Crystal record: Ti6Al2C (P4/mmm)

Ti6Al2C was derived from Ti6Ga2C (P4/mmm; itself a constructed crystal) by replacing Ga by Al.

How was it computed?
The geometry is from r2SCAN (our DFT code, 500 eV cutoff) under symmetry constraints. Values from the hybrid HSE06 (our DFT code) and PBEsol (our DFT code) follow a separate relaxation.

Computing times, on virtual CPUs of a shared AMD EPYC server
Method | k-points | One run
r2SCAN (our DFT code) | 7×7×4 | 17 s on 1 CPU
r2SCAN (VASP) | 7×7×4 | not given
PBEsol (our DFT code) | 7×7×4 | 18 s on 1 CPU
r2SCAN (our DFT code, second run) | 7×7×4 | 16 s on 1 CPU
HISS (our DFT code) | 7×7×4 | 58 s on 4 CPUs
HSE06 (our DFT code) | 7×7×4 | 47 s on 4 CPUs
One run is the wall time to compute the 9-atom cell from scratch, at fixed geometry with those k-points, plus any analysis of its bands, orbitals and charges, which differs between methods.

The formation energy's elemental references include diamond-cubic C. HSE06 tends to make a metal's bands too wide and its moments too large, so a GGA is often nearer to measurement. The density of states is a broadened average over interpolated bands, and can be 20% or more from the value at the Fermi level itself.

Where are the atoms?
The crystal is tetragonal (P4/mmm). Its primitive cell in POSCAR format:
Ti6Al2C
1.0
4.148 0 0
0 4.148 0
0 0 8.0641
C Ti Al
1 6 2
Direct
0 0 0
0 0.5 0.5
0.5 0 0.5
0 0.5 0
0.5 0 0
0 0 0.263
0 0 0.737
0.5 0.5 0.2531
0.5 0.5 0.7469

What does the calculation predict?
Formation energy (eV/atom): r2SCAN gives −0.503, HSE06 gives −0.492, PBEsol gives −0.466
Volume per atom (Å³): r2SCAN gives 15.42, HSE06 gives 15.27, PBEsol gives 15.07
Bulk modulus (GPa): HSE06 gives 144, PBEsol gives 139
Density of states at E_F (states/eV per atom): r2SCAN gives 0.90, HSE06 gives 0.62, PBEsol gives 0.97
Shear modulus (GPa): HSE06 gives 93, PBEsol gives 85
Debye temperature from elasticity (K): HSE06 gives 620, PBEsol gives 595

It has no band gap in r2SCAN, and the states at the Fermi level are mainly Ti d. It has none in HISS or HSE06 either.

What is known of its stability?
At 0 K, PBEsol finds an imaginary vibration in a supercell of 648 atoms, which may only come from too few k-points, though HSE06 finds no imaginary vibration at the zone centre.